Relaxed point defects in TlInS2 (I4/mcm)

Each is one defect in a periodic cell, named by the atoms that it adds and removes. Nearby atoms may have rearranged, and its site needn't be the most stable one. Unless it was free, the lattice is the bulk crystal's, which may come from another functional.

Tl in place of one S atom (In12S23Tl13, charge +3), loosely relaxed in r2SCAN+rVV10:
48
Lattice="7.7936 -7.7936 0 3.8968 -3.8968 9.9948 -3.8968 -11.6904 3.3316" pbc="T T T"
In 3.853 -7.844 1.596
Tl 3.609 -3.802 1.648
Tl 7.858 -8.167 1.657
In -0.113 -4.037 1.65
S 5.238 -6.459 3.183
S 2.358 -17.119 3.259
S 1.312 -12.992 3.304
S 6.494 -10.394 3.318
S -1.341 -10.322 3.305
S 1.322 -5.214 3.311
S 2.625 -8.989 3.415
Tl 5.043 -14.085 4.553
In 0.011 -11.628 4.94
In 7.963 -11.545 4.947
Tl 0.212 -7.824 4.942
Tl 3.78 -11.199 5.008
In 3.98 -7.589 5.029
In 3.083 -16.55 5.494
S 1.394 -10.203 6.511
S 5.248 -16.885 6.625
S 2.708 -14.326 6.562
S 5.239 -9.025 6.617
S -1.178 -12.877 6.717
S 6.675 -12.835 6.652
S 9.27 -10.239 6.689
S 2.592 -6.392 6.682
Tl 4.143 -19.329 8.289
In 4.096 -15.458 8.347
Tl 7.868 -15.364 8.293
Tl 0.191 -15.348 8.269
Tl 4.194 -11.672 8.272
In 0.225 -11.454 8.273
In 3.789 -7.877 8.301
Tl 7.546 -7.604 8.297
Tl 4.067 -4.125 8.302
In 7.996 -11.515 8.381
S 2.666 -16.807 9.9
S 1.349 -12.985 9.915
S 2.487 -9.189 9.942
S 6.514 -18.132 9.957
S 9.118 -13.05 9.984
S 6.455 -10.373 9.973
S 5.126 -6.569 9.997
S 5.302 -14.174 10.083
In 7.135 -20.164 11.185
Tl 3.759 -11.764 11.602
Tl 7.662 -15.689 11.655
In 3.896 -15.539 11.668

Tl in place of one S atom (In12S23Tl13, charge -1), relaxed in r2SCAN+rVV10:
48
Lattice="7.7936 -7.7936 0 3.8968 -3.8968 9.9948 -3.8968 -11.6904 3.3316" pbc="T T T"
In 3.909 -7.769 1.678
In 0.055 -3.769 1.655
S 2.558 -16.94 3.278
S 1.358 -12.986 3.313
S -1.305 -10.372 3.325
S 6.557 -10.227 3.348
S 2.542 -9.077 3.333
S 1.352 -5.151 3.298
Tl 5.688 -13.648 3.377
S 5.187 -6.463 3.356
Tl 3.844 -19.334 5.049
Tl 0.173 -15.628 4.986
In 4.065 -15.479 4.966
In -0.052 -11.77 4.969
In 7.792 -11.681 4.992
Tl 3.828 -11.445 5.034
Tl -0.047 -7.96 5.007
In 3.848 -7.722 5.016
Tl 7.785 -7.789 5.093
S -1.361 -13.046 6.621
S 1.241 -10.395 6.625
S 5.161 -9.112 6.611
S 2.502 -14.36 6.741
S 6.477 -13 6.684
S 9.081 -10.417 6.709
S 2.49 -6.499 6.68
S 5.197 -17.042 6.762
In 3.836 -15.694 8.325
Tl 7.701 -15.663 8.299
Tl 3.724 -11.905 8.277
In -0.101 -11.72 8.319
In 3.922 -7.755 8.309
Tl -0.005 -15.54 8.37
In 7.744 -11.72 8.378
S 1.275 -13.109 9.833
S 6.428 -18.199 9.975
S 2.532 -16.95 10.031
S 5.163 -14.314 9.991
S 9.062 -13.052 10.041
S 6.436 -10.386 10.049
S 2.623 -9.031 9.988
S 5.241 -6.424 9.95
Tl 7.735 -15.531 11.55
Tl 3.934 -11.642 11.545
Tl 4.133 -19.59 11.701
In 8.036 -19.402 11.691
In 3.855 -15.64 11.659
Tl -0.073 -15.443 11.713

Tl in place of one S atom (In12S23Tl13, charge -3), relaxed in r2SCAN+rVV10:
48
Lattice="7.7936 -7.7936 0 3.8968 -3.8968 9.9948 -3.8968 -11.6904 3.3316" pbc="T T T"
In 3.917 -7.824 1.67
In 0.14 -3.792 1.675
Tl 0.047 -7.878 1.788
S 2.527 -16.92 3.285
S 1.322 -12.983 3.325
S -1.28 -10.358 3.31
S 6.606 -10.182 3.273
S 2.539 -9.086 3.322
S 1.474 -5.072 3.348
Tl 5.726 -13.725 3.352
S 5.161 -6.487 3.368
Tl 3.754 -11.544 4.814
In 3.933 -15.345 4.935
In 7.737 -11.658 4.948
Tl 3.841 -19.311 4.978
Tl 0.153 -15.629 5.036
In -0.038 -11.709 4.991
In 3.792 -7.759 5.022
Tl 3.834 -3.912 5.094
Tl -0.354 -7.694 5.297
S -1.383 -13.03 6.592
S 9.085 -10.389 6.646
S 5.174 -9.107 6.598
S 5.004 -17.026 6.693
S 6.439 -12.88 6.699
S 1.289 -10.495 6.714
S 2.57 -6.442 6.73
S 2.386 -14.29 6.768
In 3.734 -15.658 8.305
Tl 7.718 -15.658 8.325
In -0.066 -11.827 8.333
Tl 3.765 -11.81 8.315
In 4.008 -7.737 8.309
Tl 3.88 -19.449 8.376
In 7.801 -11.655 8.366
S 5.087 -14.306 9.909
S 1.303 -13.16 9.888
S 6.392 -18.333 9.954
S 9.146 -12.975 9.993
S 6.487 -10.371 10.047
S 2.778 -9.069 9.995
S 5.297 -6.41 9.966
S 2.544 -16.981 10.05
Tl 7.952 -15.895 11.33
In 3.888 -15.621 11.639
Tl 4.113 -19.562 11.71
In 8.04 -19.427 11.72
Tl -0.031 -15.465 11.701

Tl in place of one S atom (In12S23Tl13, charge +2, atomic moments summing to 0.6 μB), loosely relaxed in r2SCAN+rVV10:
48
Lattice="7.7936 -7.7936 0 3.8968 -3.8968 9.9948 -3.8968 -11.6904 3.3316" pbc="T T T"
Tl 7.904 -8.011 1.453
Tl 3.514 -3.928 1.491
In 3.926 -7.854 1.598
In -0.163 -3.899 1.639
Tl 3.722 -11.729 1.738
Tl 0.073 -7.958 1.689
S 2.5 -16.982 3.16
S 5.25 -6.443 3.193
S 1.325 -13.087 3.302
S 6.412 -10.327 3.332
S 1.1 -5.238 3.331
S -1.27 -10.398 3.351
S 2.658 -9.055 3.374
Tl 5.716 -14.043 3.974
In 0.045 -11.769 4.978
In 7.86 -11.481 5.009
In 4.005 -7.679 5.005
Tl 3.844 -11.468 5.114
Tl 0.3 -8.039 5.151
In 3.052 -16.344 5.412
S 5.163 -16.847 6.605
S 6.532 -12.877 6.647
S 1.36 -10.394 6.62
S 5.238 -9.09 6.621
S 2.587 -6.47 6.637
S 2.53 -14.285 6.661
S -1.304 -12.973 6.678
S 9.191 -10.28 6.698
Tl 4.016 -19.311 8.161
Tl 0.069 -15.419 8.151
In 3.99 -15.451 8.341
In 0.024 -11.643 8.346
In 7.882 -11.613 8.333
In 3.841 -7.864 8.294
Tl 7.793 -15.475 8.402
Tl 3.965 -11.692 8.392
S 2.623 -16.859 9.899
S 9.124 -13.063 9.949
S 1.331 -13.029 9.939
S 6.496 -18.122 9.984
S 6.448 -10.419 10.011
S 2.492 -9.144 9.952
S 5.136 -6.542 9.988
S 5.264 -14.246 10.103
Tl 3.944 -19.459 11.488
Tl 0.043 -15.602 11.45
In 7.873 -19.451 11.669
In 3.867 -15.661 11.673

Tl in place of one S atom (In12S23Tl13, charge -2, atomic moments summing to 0.5 μB), relaxed in r2SCAN+rVV10:
48
Lattice="7.7936 -7.7936 0 3.8968 -3.8968 9.9948 -3.8968 -11.6904 3.3316" pbc="T T T"
Tl 0.071 -7.832 1.683
In 3.923 -7.828 1.679
In 0.1 -3.787 1.669
S 2.544 -16.93 3.274
S 1.342 -12.981 3.319
S -1.287 -10.351 3.318
S 6.575 -10.212 3.306
S 2.528 -9.093 3.326
S 1.434 -5.101 3.325
Tl 5.715 -13.723 3.359
S 5.167 -6.483 3.365
Tl 3.765 -11.518 4.899
Tl 3.848 -19.31 5.029
Tl 0.134 -15.626 5.023
In 3.967 -15.4 4.952
In -0.04 -11.726 4.979
In 7.748 -11.682 4.965
In 3.798 -7.749 5.014
Tl 7.769 -7.773 5.076
Tl 3.838 -3.889 5.079
Tl -0.264 -7.781 5.184
S -1.371 -13.036 6.595
S 5.161 -9.108 6.601
S 5.081 -17.008 6.733
S 2.424 -14.307 6.749
S 6.466 -12.95 6.708
S 1.273 -10.452 6.675
S 9.081 -10.399 6.66
S 2.544 -6.452 6.709
Tl 7.711 -15.651 8.3
In 3.763 -15.644 8.32
In -0.068 -11.792 8.32
Tl 3.774 -11.807 8.291
In 3.975 -7.735 8.306
In 7.802 -11.687 8.37
S 6.405 -18.271 9.941
S 5.126 -14.295 9.944
S 1.289 -13.13 9.881
S 9.126 -13.018 10.013
S 6.48 -10.395 10.048
S 2.71 -9.05 9.983
S 5.278 -6.421 9.964
S 2.541 -16.951 10.052
Tl 7.887 -15.811 11.404
In 3.889 -15.613 11.649
Tl 4.113 -19.576 11.714
In 8.011 -19.406 11.697
Tl -0.024 -15.465 11.72

Tl in place of one In atom (In11S24Tl13, charge -2), relaxed in r2SCAN+rVV10:
48
Lattice="7.7936 -7.7936 0 3.8968 -3.8968 9.9948 -3.8968 -11.6904 3.3316" pbc="T T T"
In 3.895 -7.818 1.646
In -0.008 -3.907 1.627
Tl -0.04 -7.695 1.659
S 5.422 -14.06 2.995
S 1.324 -13.016 3.334
S 6.487 -10.373 3.297
S 2.592 -9.113 3.318
S 5.204 -6.486 3.32
S 1.339 -5.225 3.265
S -1.305 -10.385 3.357
In 7.794 -11.734 4.928
Tl 3.895 -19.265 5.013
Tl 0.154 -15.626 4.996
Tl 3.932 -15.581 5.015
Tl 3.93 -11.835 5
In 0.006 -11.719 5.014
Tl -0.198 -7.811 5.025
In 3.874 -7.801 4.985
S 6.485 -13.005 6.648
S 9.084 -10.425 6.581
S 5.196 -9.134 6.61
S 2.562 -6.49 6.635
S -1.312 -13.009 6.679
S 1.303 -10.39 6.672
S 5.394 -17.109 7.049
S 2.429 -14.122 7.026
In 3.903 -15.609 8.324
In 7.815 -11.666 8.315
Tl 7.858 -7.872 8.294
In 3.945 -7.761 8.275
Tl 3.826 -3.856 8.307
Tl 3.93 -19.44 8.354
Tl 7.72 -15.62 8.372
Tl 0.091 -15.504 8.359
Tl 3.818 -11.794 8.367
In -0.032 -11.663 8.369
S 2.627 -9.082 9.896
S 2.58 -16.908 10.021
S 5.209 -14.276 10.018
S 1.292 -12.979 10.032
S 9.133 -12.986 9.972
S 6.499 -10.369 9.991
S 5.223 -6.473 9.996
S 6.483 -18.169 10.079
Tl 7.897 -15.651 11.625
In 7.807 -19.476 11.749
In 3.902 -15.592 11.66
S 6.3 -20.989 12.984

Tl in place of one In atom (In11S24Tl13, charge -1, atomic moments summing to 0.7 μB), relaxed in r2SCAN+rVV10:
48
Lattice="7.7936 -7.7936 0 3.8968 -3.8968 9.9948 -3.8968 -11.6904 3.3316" pbc="T T T"
In 0.002 -3.892 1.647
In 3.899 -7.819 1.651
Tl -0.014 -7.727 1.672
S 5.331 -14.174 3.122
S 1.332 -13.022 3.334
S 6.485 -10.375 3.32
S 2.593 -9.11 3.327
S 5.208 -6.482 3.319
S 1.337 -5.218 3.285
S -1.31 -10.384 3.355
Tl 3.901 -19.369 5.004
Tl 0.062 -15.627 4.998
Tl 3.882 -15.571 5.004
In 0.009 -11.719 4.999
Tl 3.924 -11.733 5.01
In 7.811 -11.714 4.958
Tl -0.095 -7.825 5.017
In 3.883 -7.784 4.99
S 6.487 -13.006 6.641
S 9.094 -10.399 6.63
S 5.202 -9.121 6.625
S -1.316 -13.014 6.659
S 1.307 -10.385 6.659
S 2.567 -6.485 6.653
S 5.316 -17.008 6.882
S 2.497 -14.178 6.915
Tl 3.903 -19.454 8.337
Tl 0.071 -15.528 8.349
In -0.03 -11.67 8.331
In 7.795 -11.685 8.32
In 3.918 -7.786 8.297
Tl 3.856 -3.89 8.314
In 3.917 -15.599 8.355
Tl 7.75 -15.599 8.357
Tl 3.838 -11.757 8.356
S 6.474 -18.161 10.019
S 2.591 -16.906 10.023
S 5.222 -14.271 10.031
S 1.307 -12.996 9.97
S 9.124 -13 9.974
S 6.492 -10.375 9.998
S 2.606 -9.094 9.953
S 5.216 -6.48 9.991
Tl 3.944 -19.53 11.644
In 7.81 -19.488 11.665
In 3.908 -15.59 11.676
Tl 7.867 -15.645 11.653
S 6.389 -20.916 13.092

In in place of one S atom (In13S23Tl12, charge +1), loosely relaxed in r2SCAN+rVV10:
48
Lattice="7.7936 -7.7936 0 3.8968 -3.8968 9.9948 -3.8968 -11.6904 3.3316" pbc="T T T"
In 0.082 -3.782 1.558
In 3.927 -7.812 1.701
S 2.976 -16.513 3.349
In 5.858 -13.632 3.262
S 1.303 -13.023 3.316
S 6.25 -10.771 3.33
S -1.348 -10.395 3.312
S 2.554 -9.142 3.329
S 0.888 -5.41 3.337
S 5.194 -6.496 3.378
Tl 3.868 -19.134 4.995
Tl 0.273 -15.67 4.959
In -0.145 -11.83 4.956
Tl 7.669 -7.857 4.999
In 3.868 -7.81 5.017
Tl 3.809 -3.952 4.981
In 4.239 -15.169 5.13
In 7.742 -11.696 5.142
Tl 3.657 -11.54 5.108
Tl 0.037 -8.091 5.064
S -1.473 -13.135 6.583
S 1.172 -10.477 6.619
S 5.234 -9.14 6.607
S 5.187 -16.925 6.707
S 9.083 -10.403 6.716
S 2.558 -6.501 6.653
S 2.519 -14.283 6.762
S 6.449 -13.036 6.786
Tl 7.841 -15.67 8.327
In -0.182 -11.837 8.264
Tl 3.764 -11.724 8.325
In 4.023 -7.732 8.277
In 3.813 -15.679 8.353
In 7.754 -11.737 8.419
S 1.274 -13.094 9.832
S 6.42 -18.222 9.916
S 2.672 -9.039 9.89
S 2.509 -17.004 9.999
S 5.148 -14.344 10.027
S 5.296 -6.401 9.969
S 9.125 -13.026 10.055
S 6.489 -10.38 10.081
In 8.171 -19.205 11.488
Tl 7.54 -15.526 11.541
Tl 4.083 -11.88 11.535
Tl 4.165 -19.539 11.677
In 3.799 -15.684 11.658
Tl -0.055 -15.461 11.686

In in place of one S atom (In13S23Tl12, charge +3), loosely relaxed in r2SCAN+rVV10:
48
Lattice="7.7936 -7.7936 0 3.8968 -3.8968 9.9948 -3.8968 -11.6904 3.3316" pbc="T T T"
Tl 7.915 -7.985 1.572
In 3.915 -7.87 1.609
Tl 3.459 -3.966 1.641
In -0.252 -3.897 1.619
S 5.261 -6.4 3.159
S 2.352 -17.073 3.308
S 1.336 -13.169 3.298
S 6.421 -10.196 3.283
S -1.229 -10.426 3.362
S 2.698 -9.074 3.403
S 0.963 -5.213 3.373
In 5.973 -14.083 4.163
In 0.08 -11.829 4.966
Tl 3.88 -11.537 4.979
In 7.871 -11.284 4.963
In 4.082 -7.66 4.982
Tl 0.404 -8.154 5.08
In 3.116 -16.238 5.434
S 1.48 -10.383 6.521
S 5.194 -16.784 6.637
S 6.587 -12.769 6.575
S 5.241 -9.101 6.633
S 2.616 -6.462 6.601
S 2.531 -14.223 6.702
S 9.247 -10.205 6.745
S -1.244 -12.909 6.752
Tl 4.098 -19.187 8.245
Tl 0.104 -15.369 8.239
Tl 4.057 -4.155 8.219
Tl 7.795 -15.328 8.318
Tl 4.116 -11.648 8.307
In 0.18 -11.502 8.295
In 3.77 -7.905 8.273
Tl 7.511 -7.714 8.259
In 4.002 -15.387 8.369
In 7.955 -11.567 8.361
S 6.502 -18.105 9.945
S 2.645 -16.832 9.91
S 9.131 -13.067 9.942
S 2.431 -9.163 9.933
S 1.294 -13.005 9.972
S 6.447 -10.434 9.998
S 5.095 -6.575 9.973
S 5.298 -14.224 10.129
In 7.134 -20.076 11.261
Tl 3.823 -11.88 11.625
Tl 7.654 -15.752 11.688
In 3.936 -15.666 11.693

In in place of one S atom (In13S23Tl12, charge -1), relaxed in r2SCAN+rVV10:
48
Lattice="7.7936 -7.7936 0 3.8968 -3.8968 9.9948 -3.8968 -11.6904 3.3316" pbc="T T T"
In 3.959 -7.766 1.673
In 0.072 -3.744 1.654
S 2.624 -16.9 3.261
S 1.399 -12.983 3.296
S -1.28 -10.362 3.328
S 6.566 -10.2 3.329
S 2.578 -9.092 3.316
S 1.427 -5.119 3.258
In 5.639 -13.777 3.4
S 5.207 -6.455 3.363
In 7.687 -11.814 4.935
Tl 0.023 -7.977 4.94
Tl 0.138 -15.586 5.021
In 4.044 -15.472 5.005
In -0.004 -11.767 4.951
Tl 3.905 -11.466 4.963
In 3.864 -7.739 5.003
Tl 3.925 -19.329 5.083
Tl 7.739 -7.853 5.137
Tl 3.838 -3.893 5.098
S -1.343 -13.053 6.578
S 9.01 -10.48 6.63
S 1.252 -10.391 6.62
S 5.171 -9.124 6.608
S 6.444 -13.069 6.733
S 2.494 -6.517 6.659
S 5.191 -17.028 6.751
S 2.485 -14.373 6.753
Tl 3.705 -11.949 8.23
In 3.814 -15.721 8.343
Tl 7.634 -15.66 8.266
In -0.113 -11.725 8.294
In 3.93 -7.754 8.297
In 7.737 -11.747 8.361
S 1.262 -13.088 9.837
S 5.249 -6.414 9.929
S 6.423 -18.206 9.962
S 5.163 -14.315 9.966
S 9.094 -13.043 10.02
S 6.477 -10.381 10.045
S 2.652 -9.028 9.997
S 2.541 -16.959 10.069
Tl 7.86 -15.571 11.511
Tl 3.99 -11.509 11.501
Tl 4.159 -19.605 11.74
In 8.032 -19.373 11.651
In 3.89 -15.616 11.66
Tl -0.07 -15.418 11.748

In in place of one S atom (In13S23Tl12, charge -3), loosely relaxed in r2SCAN+rVV10:
48
Lattice="7.7936 -7.7936 0 3.8968 -3.8968 9.9948 -3.8968 -11.6904 3.3316" pbc="T T T"
In 3.967 -7.823 1.649
In 0.198 -3.677 1.654
Tl 0.123 -7.753 1.775
S 2.671 -16.83 3.246
S 6.605 -10.119 3.214
S 1.523 -5.07 3.228
S 1.349 -12.982 3.307
S -1.265 -10.344 3.321
S 2.561 -9.071 3.29
In 5.655 -13.816 3.424
S 5.181 -6.48 3.367
In 7.443 -11.97 4.807
Tl 3.753 -11.533 4.813
Tl 3.886 -19.265 4.992
Tl 0.129 -15.624 5.027
In 3.925 -15.314 5.011
In -0.017 -11.722 4.973
In 3.805 -7.765 5.006
Tl 7.742 -7.86 5.065
Tl 3.678 -3.941 5.083
Tl -0.348 -7.761 5.32
S 8.914 -10.546 6.441
S -1.379 -13.031 6.568
S 5.18 -9.112 6.593
S 4.984 -16.992 6.72
S 1.306 -10.513 6.691
S 2.572 -6.459 6.717
S 2.363 -14.284 6.772
S 6.355 -13.048 6.879
In 3.686 -15.646 8.338
In -0.035 -11.854 8.306
Tl 3.81 -11.793 8.316
In 7.816 -11.704 8.321
In 4.028 -7.729 8.301
Tl 7.682 -15.638 8.387
S 5.084 -14.297 9.915
S 1.341 -13.168 9.881
S 5.348 -6.36 9.904
S 6.489 -18.344 9.969
S 9.203 -12.957 9.968
S 6.571 -10.351 10.009
S 2.817 -9.025 10.027
S 2.543 -16.978 10.089
Tl 8.043 -15.874 11.396
In 3.907 -15.598 11.649
Tl 4.213 -19.598 11.694
In 8.158 -19.414 11.669
Tl 0.023 -15.482 11.686

In in place of one S atom (In13S23Tl12, charge +2, atomic moments summing to 0.6 μB), loosely relaxed in r2SCAN+rVV10:
48
Lattice="7.7936 -7.7936 0 3.8968 -3.8968 9.9948 -3.8968 -11.6904 3.3316" pbc="T T T"
In 0.133 -3.744 1.585
In 3.944 -7.806 1.69
In 5.938 -13.574 3.169
S 1.301 -13.036 3.31
S 6.277 -10.751 3.331
S -1.358 -10.4 3.322
S 2.562 -9.132 3.325
S 0.934 -5.392 3.339
S 2.904 -16.564 3.375
S 5.202 -6.495 3.38
Tl 3.911 -19.202 5.017
Tl 0.225 -15.642 4.99
In -0.11 -11.811 4.954
Tl 0.079 -8.089 5.022
In 3.863 -7.794 5.02
Tl 7.665 -7.813 5.035
Tl 3.866 -3.925 5.026
In 4.155 -15.252 5.101
In 7.786 -11.671 5.135
Tl 3.631 -11.546 5.064
S -1.444 -13.096 6.601
S 1.212 -10.449 6.613
S 5.197 -9.169 6.614
S 5.237 -16.882 6.678
S 2.539 -14.267 6.739
S 6.437 -13.056 6.703
S 2.549 -6.503 6.68
S 9.078 -10.4 6.758
In 3.853 -15.651 8.341
Tl 7.852 -15.641 8.309
In -0.14 -11.779 8.265
Tl 3.796 -11.719 8.307
In 3.95 -7.808 8.295
In 7.716 -11.76 8.403
Tl 3.828 -3.896 8.376
S 6.456 -18.171 9.941
S 1.285 -13.068 9.853
S 5.291 -6.434 9.914
S 2.54 -16.979 9.976
S 5.16 -14.327 10.03
S 9.111 -13.043 10.03
S 2.642 -9.066 10.022
S 6.466 -10.395 10.078
In 8.002 -19.354 11.509
Tl 7.536 -15.483 11.539
Tl 4.087 -11.908 11.522
Tl 4.032 -19.514 11.692
In 3.807 -15.665 11.663

In in place of one S atom (In13S23Tl12, charge -2, atomic moments summing to 0.5 μB), relaxed in r2SCAN+rVV10:
48
Lattice="7.7936 -7.7936 0 3.8968 -3.8968 9.9948 -3.8968 -11.6904 3.3316" pbc="T T T"
In 0.178 -3.69 1.642
In 3.974 -7.838 1.657
Tl 0.162 -7.686 1.705
S 2.673 -16.846 3.234
S 6.579 -10.16 3.229
S 1.5 -5.087 3.222
S 1.367 -12.984 3.312
S -1.269 -10.34 3.321
S 2.561 -9.107 3.292
In 5.656 -13.835 3.444
S 5.185 -6.482 3.359
In 7.486 -11.957 4.833
Tl 3.743 -11.544 4.923
Tl 3.888 -19.272 5.012
Tl 0.135 -15.632 5.004
In 3.946 -15.383 5.026
In -0.037 -11.746 4.962
In 3.809 -7.765 4.993
Tl 7.733 -7.883 5.071
Tl 3.69 -3.913 5.066
Tl -0.254 -7.863 5.228
S 8.923 -10.539 6.468
S -1.373 -13.038 6.584
S 1.273 -10.455 6.647
S 5.163 -9.114 6.594
S 5.059 -16.993 6.747
S 2.535 -6.479 6.685
S 2.398 -14.304 6.765
S 6.383 -13.091 6.861
In 3.728 -15.644 8.349
In -0.053 -11.796 8.299
Tl 3.813 -11.807 8.311
In 7.807 -11.723 8.325
In 3.981 -7.73 8.292
Tl 7.644 -15.61 8.392
S 5.13 -14.283 9.937
S 1.318 -13.116 9.872
S 5.324 -6.374 9.892
S 6.477 -18.262 9.956
S 9.178 -13.004 9.975
S 6.558 -10.379 10.021
S 2.759 -9.02 10.017
S 2.557 -16.951 10.095
Tl 8.036 -15.769 11.491
In 8.107 -19.374 11.645
Tl 4.194 -19.588 11.686
In 3.928 -15.586 11.657
Tl 0.033 -15.471 11.681

In in place of one Tl atom (In13S24Tl11, charge +2), loosely relaxed in r2SCAN+rVV10:
48
Lattice="7.7936 -7.7936 0 3.8968 -3.8968 9.9948 -3.8968 -11.6904 3.3316" pbc="T T T"
In 4.009 -7.865 1.638
Tl 0.116 -7.722 1.643
In -0.07 -3.828 1.649
Tl 3.819 -4.038 1.738
S 1.321 -13.031 3.249
S 5.203 -14.292 3.281
S 6.495 -10.273 3.346
S 2.605 -9.088 3.306
S 5.292 -6.499 3.293
S 1.299 -5.19 3.259
S 2.678 -17.032 3.385
S -1.352 -10.403 3.422
In 3.863 -15.502 4.97
In 0.174 -11.703 4.978
In 7.82 -11.666 4.967
Tl 4.049 -11.578 4.972
Tl -0.032 -7.762 4.992
In 3.903 -7.755 4.972
In 4.406 -19.2 5.078
Tl 7.677 -7.869 5.101
S -1.421 -12.886 6.533
S 5.195 -16.959 6.557
S 6.481 -13.01 6.601
S 5.215 -9.1 6.629
S 2.557 -14.296 6.689
S 1.324 -10.367 6.701
S 9.094 -10.372 6.673
S 2.563 -6.475 6.653
In 3.869 -15.671 8.314
Tl 3.8 -11.791 8.312
In 7.75 -11.7 8.312
In -0.097 -11.637 8.318
In 3.916 -7.784 8.313
Tl 0.031 -15.572 8.411
Tl 7.866 -15.541 8.353
Tl 3.746 -3.995 8.385
S 9.142 -13.057 9.906
S 1.278 -13.038 9.877
S 2.521 -16.949 9.97
S 5.157 -14.332 9.985
S 6.507 -10.399 10.047
S 2.589 -9.09 9.968
S 5.189 -6.409 10.011
S 6.433 -18.199 10.072
In 7.822 -19.59 11.638
In 3.803 -15.618 11.64
Tl 3.911 -19.48 11.748
Tl 7.677 -15.69 11.657

In in place of one Tl atom (In13S24Tl11, charge +1, atomic moments summing to 0.7 μB), relaxed in r2SCAN+rVV10:
48
Lattice="7.7936 -7.7936 0 3.8968 -3.8968 9.9948 -3.8968 -11.6904 3.3316" pbc="T T T"
In 3.997 -7.833 1.646
Tl 3.845 -3.982 1.744
In -0.049 -3.859 1.65
S 2.618 -16.934 3.338
S 5.211 -14.277 3.294
S 1.339 -13.032 3.252
S 6.483 -10.328 3.344
S 2.602 -9.093 3.301
S 5.236 -6.473 3.327
S 1.305 -5.202 3.28
S -1.311 -10.395 3.4
In 3.865 -15.513 4.971
In 0.16 -11.707 4.973
In 7.814 -11.689 4.974
Tl 4.026 -11.593 4.966
Tl 7.666 -7.86 5.031
Tl -0.033 -7.777 4.971
In 3.866 -7.751 4.982
In 4.329 -19.291 5.084
S 5.204 -16.923 6.575
S 6.469 -13.013 6.613
S -1.336 -12.942 6.571
S 5.205 -9.109 6.612
S 2.559 -14.279 6.684
S 1.338 -10.368 6.688
S 9.084 -10.382 6.674
S 2.556 -6.478 6.679
In 3.877 -15.65 8.307
Tl 7.828 -15.559 8.326
Tl 3.805 -11.767 8.3
In -0.054 -11.655 8.318
In 7.74 -11.706 8.317
In 3.912 -7.815 8.31
Tl 0.018 -15.548 8.456
Tl 3.756 -3.985 8.474
S 9.113 -13.053 9.923
S 1.305 -13.019 9.919
S 6.45 -18.18 10.024
S 2.542 -16.932 9.97
S 5.17 -14.318 9.982
S 6.499 -10.391 10.035
S 2.583 -9.107 9.973
S 5.208 -6.476 9.991
In 7.816 -19.535 11.632
Tl 7.711 -15.661 11.64
In 3.83 -15.613 11.643
Tl 4.001 -11.651 11.623
Tl 3.936 -19.499 11.715
